Relaxed structures: amorphous C55B40H5 at 2.449 g/cm³

A learned potential made each cell by melting and quenching, and DFT then relaxed it at 0 K.

A cell of the glass, at a fixed density (B41C56H5), relaxed in r2SCAN+rVV10:
102
Lattice="9.1258 0 0 0 9.1258 0 0 0 9.1258" pbc="T T T"
B 6.138 3.549 0.705
C 2.014 8.532 0.69
C 3.199 2.679 0.807
H 2.94 5.557 0.838
C 3.805 1.258 0.895
B 1.238 5.248 0.871
B 6.142 6.275 0.893
B 8.286 5.856 1.087
C 8.96 1.328 1.227
C 0.873 3.744 1.189
C 5.296 7.539 1.158
B 0.749 7.88 1.267
C 1.94 2.729 1.37
C 2.563 0.449 1.623
C 6.4 2.328 1.648
C 6.143 4.877 1.636
C 0.562 6.404 1.599
H 3.289 6.947 1.644
B 8.626 8.979 1.62
C 5.133 1.167 1.767
B 5.964 8.981 1.76
C 1.396 1.502 1.936
C 7.861 2.109 2.098
B 8.63 3.57 2.089
C 7.624 4.881 2.079
C 4.147 7.362 2.206
C 7.313 8.823 2.425
B 3.476 8.754 2.714
C 5.481 2.209 2.832
C 5.221 4.866 2.823
B 4.539 3.467 3.128
B 0.486 6.833 3.108
H 0.224 3.531 3.25
B 4.432 6.168 3.215
B 7.676 1.11 3.398
B 1.194 1.671 3.489
B 7.143 7.728 3.475
C 7.696 5.147 3.627
C 8.225 6.572 3.861
B 6.198 4.853 4.049
C 3.808 0.14 4.1
C 6.25 1.653 4.109
C 1.379 7.551 4.123
C 9.124 0.952 4.187
B 8.579 3.977 4.184
C 3.438 3.436 4.255
C 2.274 2.414 4.492
B 2.929 4.847 4.65
C 3.769 6.141 4.637
C 6.269 7.909 4.672
B 2.748 0.983 4.836
B 0.836 8.867 4.788
B 2.751 7.269 4.878
B 4.992 8.753 4.965
B 7.606 7.442 5.119
B 1.184 3.268 5.246
B 4.726 3.258 5.232
B 0.159 6.946 5.182
C 5.597 1.932 5.321
C 1.528 4.778 5.299
B 8.568 1.671 5.444
C 5.716 4.482 5.43
C 8.725 3.188 5.483
C 0.537 5.588 5.841
B 4.788 5.675 5.782
C 1.926 0.13 5.948
H 6.527 4.296 6.128
C 2.888 8.095 6.203
B 8.766 8.37 6.384
C 4.358 8.588 6.407
C 8.229 0.701 6.596
B 0.016 4.272 6.55
C 5.642 1.562 6.851
C 4.348 0.749 7.147
B 5.331 7.639 7.114
B 6.84 0.593 7.214
C 1.666 0.908 7.237
B 3.093 1.654 7.282
C 4.994 6.151 7.303
C 2.524 7.425 7.505
B 0.207 1.23 7.606
C 5.194 2.868 7.572
C 3.813 3.009 7.558
B 1.11 6.68 7.757
C 9.081 7.724 7.809
B 3.537 6.264 7.943
C 0.547 4.157 7.975
C 6.533 8.362 7.964
B 6.025 5.306 8.145
C 7.675 7.482 8.309
B 1.322 8.707 8.259
C 5.974 3.811 8.376
C 1.314 5.33 8.439
C 4.14 0.332 8.714
B 3.013 8.348 8.732
H 7.781 2.098 8.791
B 3.392 3.745 8.831
C 8.861 1.933 8.944
C 2.858 5.189 8.887
C 0.345 3.269 8.977
C 7.37 6.281 9.007
B 5.327 8.461 9.046

A cell of the glass, at a fixed density (B41C57H5), relaxed in r2SCAN+rVV10:
103
Lattice="9.1583 0 0 0 9.1583 0 0 0 9.1583" pbc="T T T"
B 8.018 0.084 0.08
B 4.832 5.334 0.152
C 8.803 6.774 0.522
C 8.669 1.436 0.573
B 7.022 1.765 0.701
C 0.9 4.586 0.657
B 1.559 3.249 0.835
B 5.106 3.719 0.85
B 1.885 9.064 0.787
B 5.309 8.885 0.871
B 2.89 7.387 1.03
C 8.357 8 1.015
B 4.318 1.952 1.086
B 0.27 0.102 1.272
B 8.923 5.377 1.319
C 5.883 1.062 1.572
B 5.518 5.279 1.568
C 4.295 8.028 1.588
B 2.761 1.272 1.679
B 4.275 6.514 1.79
B 0.113 1.898 2.024
H 2.314 5.318 2.01
C 1.617 2.35 2.141
C 2.816 6.245 2.181
B 3.005 8.74 2.224
B 4.407 3.224 2.421
C 8.015 4.785 2.432
C 6.682 5.011 2.54
B 8.473 8.266 2.54
B 6.602 2.184 2.575
B 2.034 7.404 2.693
B 0.943 8.839 2.949
B 5.982 0.215 2.959
C 8.094 2.315 2.991
C 0.544 7.309 3.113
C 1.944 3.338 3.221
C 3.25 3.785 3.304
C 5.6 2.998 3.41
C 7.281 8.745 3.514
B 3.484 0.45 3.551
C 8.418 3.748 3.597
C 6.105 4.367 3.793
C 4.932 0.51 4.018
B 8.028 0.952 3.992
B 0.79 4.05 3.952
C 1.141 0.496 4.24
C 3.67 4.861 4.213
C 0.281 6.473 4.169
B 6.892 7.381 4.239
C 5.037 5.289 4.282
B 5.472 1.899 4.445
C 5.395 6.663 4.52
C 2.433 0.676 4.593
C 7.383 4.143 4.696
C 1.193 5.398 4.722
C 2.673 5.723 4.722
C 8.159 6.63 4.818
C 0.083 1.149 4.954
C 4.388 7.402 5.146
H 2.182 2.992 5.344
B 4.581 8.901 5.341
C 7.666 5.409 5.385
C 3.069 6.91 5.375
C 6.172 2.055 5.811
B 2.79 1.252 5.923
C 0.386 2.12 5.907
C 7.1 3.24 5.937
H 6.671 1.127 6.104
H 6.671 8.461 6.128
B 8.602 7.442 6.204
C 1.877 2.447 6.265
B 1.15 5.542 6.346
C 4.12 0.631 6.511
C 8.457 2.85 6.529
B 2.113 7.467 6.487
B 4.775 2.011 6.605
C 7.057 5.492 6.595
C 0.662 6.929 6.878
C 7.347 8.021 6.889
C 6.525 4.214 7.016
C 6.769 6.668 7.239
C 4.046 3.179 7.323
B 4.963 4.396 7.298
C 2.442 3.28 7.449
C 1.978 4.789 7.481
B 3.093 6.146 7.528
B 3.504 0.113 7.816
C 8.505 3.118 7.845
C 2.774 7.899 7.78
C 4.501 5.787 7.911
B 5.593 6.902 8.139
C 7.031 8.789 8.154
C 7.245 3.79 8.311
B 0.712 6.745 8.51
C 1.243 5.256 8.63
B 0.348 2.345 8.712
C 1.948 2.474 8.682
B 4.808 2.686 8.69
C 5.839 8.345 8.7
H 7.504 4.686 8.898
C 1.988 7.71 9.007
B 2.953 1.256 9.053
C 6.365 2.903 9.127

A cell of the glass, at a fixed density (B41C56H5), relaxed in r2SCAN+rVV10:
102
Lattice="9.1258 0 0 0 9.1258 0 0 0 9.1258" pbc="T T T"
C 4.375 7.782 0.08
H 2.432 8.787 0.117
C 5.778 5.16 0.323
H 1.95 3.633 0.362
B 7.796 6.838 0.7
C 4.353 2.618 0.893
C 7.105 3.131 0.891
C 0.186 1.418 0.99
C 6.875 4.545 1.049
B 1.352 5.982 1.006
B 5.8 1.969 1.06
C 7.543 8.283 1.057
B 4.067 6.618 1.222
B 8.701 0.088 1.481
B 8.23 2.316 1.632
B 4.823 8.284 1.557
C 7.664 5.687 1.715
C 3.907 3.562 1.82
H 0.239 4.429 1.782
C 2.684 6.024 1.768
H 3.282 0.846 1.912
B 5.311 5.338 1.931
C 0.05 5.497 1.956
B 6.425 8.29 2.241
B 5.456 0.719 2.295
B 2.72 4.392 2.298
C 3.972 0.204 2.437
H 1.91 0.237 2.674
B 0.725 2.125 2.66
B 5.257 6.929 2.699
C 4.543 4.261 2.848
C 6.625 5.947 2.828
C 9.013 8.994 3.021
C 1.597 3.445 3.103
C 8.267 2.128 3.231
B 0.587 6.315 3.203
C 1.128 0.679 3.268
B 2.893 6.149 3.323
C 7.904 0.753 3.377
C 6.553 0.174 3.473
B 0.574 4.607 3.681
C 0.004 7.672 3.662
B 3.593 8.543 3.679
C 4.12 7.067 3.859
B 6.896 5.277 4.21
B 7.739 3.053 4.287
C 1.676 5.804 4.294
B 2.417 2.953 4.369
B 4.58 4.409 4.363
C 8.313 4.508 4.455
C 1.456 0.533 4.749
C 5.857 0.268 4.786
C 2.611 8.765 4.883
C 0.039 7.814 5.038
C 2.249 1.704 5.243
C 3.367 3.957 5.155
C 6.707 2.612 5.294
B 1.971 4.621 5.306
C 5.792 5.018 5.317
B 1.487 6.875 5.434
C 4.257 7.13 5.402
C 5.892 1.52 5.489
C 0.261 0.022 5.553
B 5.307 8.279 5.732
B 8.597 5.072 5.892
C 2.91 7.789 5.898
B 6.165 3.75 6.149
B 4.744 5.868 6.122
B 9.056 6.701 6.15
B 1.324 2.337 6.365
C 1.204 3.913 6.504
B 3.083 1.867 6.575
B 3.337 4.074 6.694
C 8.921 0.424 6.766
B 5.058 1.88 6.846
C 8.963 4.17 7.163
C 0.254 1.689 7.3
C 5.578 8.505 7.259
C 2.316 3.159 7.377
C 3.982 5.277 7.419
C 2.557 7.721 7.375
B 1.144 7.075 7.512
C 8.449 7.345 7.458
B 8.277 2.807 7.586
C 5.746 3.28 7.595
C 8.175 8.685 7.626
C 5.414 0.73 7.823
B 2.775 6.152 7.904
B 3.804 0.998 8.03
B 9.07 5.299 8.193
C 5.451 7.504 8.228
B 5.019 4.451 8.281
C 6.91 2.637 8.421
C 7.895 6.334 8.376
B 6.339 6.292 8.515
C 3.207 8.597 8.484
C 1.331 5.927 8.597
C 6.391 1.195 8.831
B 0.815 1.833 8.796
C 2.107 2.782 8.822
B 7.38 0.013 8.898
C 3.439 2.135 9.089

A cell of the glass, at a fixed density (B42C58H6), relaxed in r2SCAN+rVV10:
106
Lattice="9.2221 0 0 0 9.2221 0 0 0 9.2221" pbc="T T T"
C 1.62 7.012 -0.001
C 8.444 7.885 0.023
B 8.09 1.629 0.167
C 0.343 2.117 0.342
B 2.037 4.236 0.307
C 8.827 4.575 0.305
C 6.924 5.85 0.309
C 5.368 1.184 0.351
C 5.643 3.663 0.392
C 3.942 8.283 0.494
C 0.605 3.652 0.819
B 6.767 0.551 0.911
C 7.96 5.202 1.104
C 2.96 5.268 1.23
H 7.489 1.595 1.387
B 2.709 2.268 1.419
C 8.906 7.583 1.41
C 1.097 7.199 1.48
B 1.027 1.613 1.639
B 4.867 1.848 1.68
C 5.432 3.276 1.717
C 4.128 7.859 1.928
C 6.692 8.583 1.914
H 1.087 0.494 2.002
C 1.141 3.155 2.104
B 4.131 4.402 2.073
B 1.954 5.975 2.24
B 3.839 6.236 2.21
C 7.889 7.825 2.343
C 5.568 7.911 2.344
C 3.625 1.737 2.609
B 7.862 5.22 2.624
B 6.072 4.158 2.846
B 1.648 7.863 2.854
C 5.139 5.369 2.955
C 3.119 8.439 2.998
B 3.27 3.245 3.172
C 7.476 6.569 3.231
C 3.042 0.609 3.341
C 1.565 3.814 3.342
B 0.539 2.447 3.417
B 5.85 6.745 3.384
C 7.515 3.994 3.53
C 1.452 5.288 3.498
C 8.243 2.692 3.73
C 2.867 5.977 3.76
B 3.982 4.804 3.997
B 8.224 7.6 4.019
C 0.655 7.71 4.121
B 1.817 1.157 4.216
B 0.454 6.094 4.369
B 3.41 7.408 4.423
H 5.237 1.533 4.501
B 2.028 2.902 4.501
B 0.507 0.052 4.642
C 7.674 1.744 4.563
C 8.24 0.456 4.737
C 5.032 7.308 4.738
C 7.418 8.537 5.034
B 5.826 8.608 5.002
C 4.982 0.686 5.139
B 7.689 4.484 5.057
B 3.411 0.45 5.2
C 8.948 5.289 5.466
H 0.319 4.35 5.582
C 4.359 4.727 5.555
B 1.12 7.942 5.725
B 7.014 2.199 5.841
B 4.998 6.202 5.783
B 1.599 0.439 5.852
B 2.619 1.793 5.856
C 2.719 8.306 5.881
C 2.142 3.24 6.026
C 6.913 3.748 6.142
B 5.377 3.746 6.324
H 0.125 2.064 6.427
B 3.146 4.273 6.498
B 4.403 1.255 6.596
B 7.76 8.065 6.626
B 1.241 2.03 6.845
B 8.983 5.861 6.902
C 0.148 7.417 6.854
C 7.229 1.422 7.169
C 5.592 6.4 7.191
C 3.295 8.265 7.268
C 4.836 2.657 7.357
C 7.617 0.135 7.524
B 7.606 3.719 7.535
C 6.76 7.119 7.495
C 4.106 0.102 7.609
H 0.404 4.036 7.645
B 3.506 5.166 7.918
B 3.577 3.175 8.003
C 8.786 4.662 8.003
C 5.032 5.49 8.11
C 7.215 2.381 8.297
B 0.444 7.427 8.306
B 1.445 2.163 8.489
C 5.674 2.45 8.669
B 2.934 7.677 8.702
C 7.268 6.977 8.794
C 7.926 0.026 8.899
C 4.505 0.11 9.036
C 2.485 5.682 9.02
C 5.85 5.033 9.145
C 2.78 2.836 9.187

A cell of the glass, at a fixed density (B41C57H5), relaxed in r2SCAN+rVV10:
103
Lattice="9.1583 0 0 0 9.1583 0 0 0 9.1583" pbc="T T T"
C 4.331 0.207 0.035
B 6.923 8.706 0.109
B 5.353 3.82 0.156
C 1.4 8.971 0.237
H 5.881 1.504 0.381
C 4.784 1.604 0.392
C 6.87 3.562 0.403
B 5.686 6.141 0.364
C 2.092 2.927 0.478
C 4.603 5.109 0.635
C 2.132 4.377 0.723
C 0.8 4.986 0.789
C 7.223 6.3 0.865
H 8.633 7.946 0.914
C 9.038 1.665 1.256
H 3.068 7.554 1.266
C 7.634 7.752 1.319
B 0.727 0.386 1.498
C 1.371 2.195 1.598
H 2.032 1.297 1.808
B 4.786 2.38 1.79
B 7.571 3.611 1.815
C 4.592 3.98 1.843
B 3.137 4.643 1.876
C 9.128 4.709 1.939
B 7.755 5.382 2.026
B 6.614 8.747 2.119
C 7.941 2.075 2.228
C 6.793 1.086 2.307
B 2.579 7.187 2.272
B 8.234 8.145 2.814
C 1.331 2.882 2.894
C 2.944 5.797 2.88
C 0.526 8.903 2.912
C 5.501 1.648 3.025
C 0.626 4.063 3.074
B 5.312 4.668 3.052
C 6.867 4.678 3.148
C 1.49 7.855 3.194
C 5.456 8.117 3.178
B 4.823 0.339 3.609
B 8.29 1.817 3.729
B 4.238 7.005 3.688
C 4.269 5.453 3.9
B 7.714 5.941 3.918
C 0.241 0.763 4.039
B 1.472 1.962 4.136
B 2.067 5.733 4.235
C 7.672 7.546 4.182
B 7.599 4.074 4.448
C 6.314 7.976 4.382
B 5.885 2.197 4.471
C 1.686 7.281 4.517
B 0.575 4.468 4.565
C 3.179 7.753 4.647
B 3.52 0.103 4.735
C 2.787 1.411 4.679
C 7.395 2.55 4.801
C 3.278 5.004 5.02
C 8.463 5.267 5.057
C 3.56 2.416 5.25
C 2.834 3.637 5.247
B 9.027 0.289 5.397
C 1.419 3.414 5.39
C 8.405 7.867 5.493
H 5.841 5.1 5.639
B 4.919 0.434 5.66
C 4.907 2.073 5.723
B 0.789 7.597 5.717
C 6.042 8.462 5.778
B 3.613 8.212 6.145
C 7.71 2.292 6.207
B 8.387 6.25 6.232
C 8.904 1.457 6.461
B 1.009 2.485 6.529
B 3.771 5.438 6.452
C 5.302 5.567 6.455
B 5.131 7.253 6.516
B 7.388 8.431 6.582
B 5.434 2.619 7.089
C 6.94 2.767 7.241
C 1.246 7.734 7.164
C 2.67 8.284 7.377
B 6.132 6.208 7.518
C 7.645 6.158 7.56
C 2.869 5.72 7.693
B 3.676 7.109 7.709
C 8.837 0.876 7.806
B 1.392 6.229 7.801
C 1.747 2.246 7.881
C 7.923 8.847 8.042
B 0.36 8.509 8.207
C 5.132 7.218 8.32
B 1.132 0.953 8.392
C 4.579 2.74 8.42
B 3.069 2.594 8.52
C 7.535 2.907 8.56
C 8.141 6.059 8.805
B 2.841 8.896 8.776
B 8.653 1.961 8.944
C 0.387 5.744 8.888
B 3.239 5.081 9.012
C 5.394 8.521 8.969
